Relaxed crystal structures

YScO3 (R3c), relaxed in r2SCANh:
{"group": "R3c", "cell": {"a": 5.553, "c": 14.346}, "sites": [["Y", "6a", 0, 0, 0], ["Sc", "6a", 0, 0, 0.2188], ["O", "18b", 0.0596, 0.3559, 0.2847]]}

ZrSbN3 (R3c), relaxed in r2SCAN:
{"group": "R3c", "cell": {"a": 5.478, "c": 14.37}, "sites": [["Zr", "6a", 0, 0, 0], ["Sb", "6a", 0, 0, 0.2195], ["N", "18b", 0.047, 0.3627, 0.2836]]}
